Relaxed surfaces of PtCo3Ni4 (P-6m2)

Miller indices refer to the conventional cell with roughly a = 5.1 Å, c = 4.1 Å. A slab's termination, or an adsorbate's site, needn't be the most stable one. Unless it was free, the lattice is the bulk crystal's, which may come from another functional.

A (0001) slab (9 Co, 12 Ni and 3 Pt atoms, net moment 27.9 μB), relaxed in r2SCAN with the first 8 atoms held:
24
Lattice="5.0628 0 0 -2.5314 4.3845 0 0 0 24.4375" pbc="T T F"
Ni 0 1.421 11.197
Ni 2.531 1.461 11.197
Ni -1.3 3.674 11.197
Ni 1.3 3.674 11.197
Co 1.262 0.729 13.24
Co 3.8 0.729 13.24
Pt 0 2.923 13.24
Co 2.531 2.927 13.24
Ni 0 1.409 7.127
Ni -1.311 3.68 7.127
Ni 1.311 3.68 7.127
Ni 2.531 1.461 7.182
Pt 0 2.923 9.148
Co 1.254 0.724 9.155
Co 3.809 0.724 9.155
Co 2.531 2.936 9.155
Ni 0 1.445 15.307
Ni 2.531 1.461 15.257
Ni -1.28 3.662 15.307
Ni 1.28 3.662 15.307
Co 1.274 0.736 17.232
Co 3.788 0.736 17.232
Co 2.531 2.913 17.232
Pt 0 2.923 17.445

A (10-10) slab (9 Co, 12 Ni and 3 Pt atoms, net moment 27.9 μB), relaxed in r2SCAN with the first 8 atoms held:
24
Lattice="4.087 0 0 0 5.0628 0 0 0 25.912" pbc="T T F"
Ni 2.043 0 11.494
Ni 2.043 2.531 11.535
Co 0 1.269 12.227
Co 0 3.794 12.227
Ni 2.043 1.3 13.667
Ni 2.043 3.762 13.667
Pt 0 0 14.417
Co 0 2.531 14.414
Ni 2.043 0 7.243
Ni 2.043 2.531 7.312
Co 0 1.228 7.808
Co 0 3.834 7.808
Ni 2.043 1.213 9.318
Ni 2.043 3.85 9.318
Co 0 0 10.021
Pt 0 2.531 10.013
Ni 2.043 2.531 15.846
Ni 2.043 0 15.925
Co 0 1.304 16.622
Co 0 3.759 16.622
Ni 2.043 1.245 18.042
Ni 2.043 3.818 18.042
Co 0 0 18.627
Pt 0 2.531 18.844

A (20-21) slab (18 Co, 24 Ni and 6 Pt atoms, net moment 55.6 μB), relaxed in r2SCAN with the first 16 atoms held:
48
Lattice="5.0628 0 0 2.5314 9.2757 0 0 0 24.24" pbc="T T F"
Pt 2.531 2.911 10.977
Co 5.063 2.913 10.974
Co 3.8 7.548 10.979
Co 6.325 7.548 10.979
Ni 2.531 0.4 11.334
Ni 5.063 0.419 11.299
Ni 3.832 5.066 11.281
Ni 6.294 5.066 11.281
Co 1.269 1.874 12.911
Co 3.794 1.874 12.911
Pt 2.531 6.512 12.909
Co 5.063 6.514 12.906
Ni 5.063 4.021 13.231
Ni 3.832 8.668 13.213
Ni 6.294 8.668 13.213
Ni 2.531 4.002 13.266
Pt 5.063 4.971 7.059
Co 1.203 0.385 7.215
Co 3.859 0.386 7.215
Co 2.531 4.929 7.246
Ni 2.531 2.475 7.53
Ni 5.062 2.461 7.459
Ni 3.739 7.092 7.457
Ni 6.386 7.093 7.457
Co 1.234 3.949 9.028
Co 3.828 3.95 9.028
Co 2.531 8.569 9.016
Pt 5.063 8.572 9.019
Ni 1.222 1.467 9.362
Ni 3.841 1.467 9.362
Ni 2.531 6.108 9.38
Ni 5.063 6.058 9.385
Co 2.525 0.877 14.824
Pt 5.058 0.835 14.853
Co 3.826 5.473 14.878
Co 6.301 5.473 14.875
Ni 5.074 7.654 15.126
Ni 1.279 3.023 15.152
Ni 3.781 3.022 15.15
Ni 2.547 7.6 15.21
Co 2.534 4.473 16.686
Co 3.88 9.052 16.739
Co 6.281 9.043 16.754
Ni 2.532 1.951 16.948
Pt 5.066 4.409 16.903
Ni 3.812 6.61 16.982
Ni 6.333 6.604 16.983
Ni 5.065 1.881 17.078

A (30-31) slab (24 Co, 32 Ni and 8 Pt atoms, net moment 74.6 μB), relaxed in r2SCAN with the first 24 atoms held:
64
Lattice="5.0628 0 0 2.5314 13.0214 0 0 0 24.5978" pbc="T T F"
Co 1.262 0.245 10.571
Co 3.8 0.245 10.571
Ni 2.531 2.416 10.569
Ni 5.063 2.403 10.607
Ni 3.762 10.858 11.238
Ni 6.363 10.858 11.238
Co 2.531 8.682 11.254
Pt 5.063 8.681 11.257
Co 1.262 4.094 11.947
Co 3.8 4.094 11.947
Ni 2.531 6.265 11.945
Ni 5.063 6.251 11.983
Ni 1.231 1.685 12.615
Ni 3.832 1.685 12.615
Co 2.531 12.531 12.63
Pt 5.063 12.529 12.634
Co 3.8 7.942 13.323
Co 6.325 7.942 13.323
Ni 2.531 10.113 13.322
Ni 5.063 10.099 13.359
Pt 2.531 3.356 14.01
Co 5.063 3.357 14.006
Ni 1.231 5.533 13.991
Ni 3.832 5.533 13.991
Pt 2.53 10.101 7.064
Co 5.062 10.06 7.277
Ni 3.866 12.228 7.303
Ni 6.259 12.228 7.303
Ni 2.533 7.696 7.847
Co 1.331 5.617 7.909
Co 3.732 5.616 7.909
Ni 5.064 7.711 7.918
Pt 5.062 1.017 8.411
Co 2.531 0.98 8.549
Ni 1.331 3.126 8.54
Ni 3.731 3.127 8.541
Co 3.754 9.398 9.182
Co 6.373 9.398 9.184
Ni 2.531 11.555 9.241
Ni 5.062 11.557 9.251
Co 2.531 4.812 9.874
Pt 5.063 4.817 9.858
Ni 3.753 7.008 9.881
Ni 6.373 7.008 9.882
Ni 5.062 0.957 14.663
Co 3.766 11.793 14.737
Co 6.36 11.795 14.736
Ni 2.529 0.928 14.751
Pt 2.529 7.191 15.373
Co 5.064 7.224 15.354
Ni 3.807 9.408 15.358
Ni 6.314 9.411 15.362
Ni 5.056 4.787 16.044
Co 1.206 2.594 16.054
Co 3.85 2.592 16.056
Ni 2.523 4.735 16.156
Ni 1.263 0.202 16.652
Ni 3.799 0.201 16.653
Co 5.062 11.067 16.669
Pt 2.531 11.035 16.895
Ni 5.054 8.606 17.295
Co 3.837 6.462 17.376
Co 6.267 6.458 17.371
Ni 2.516 8.566 17.424
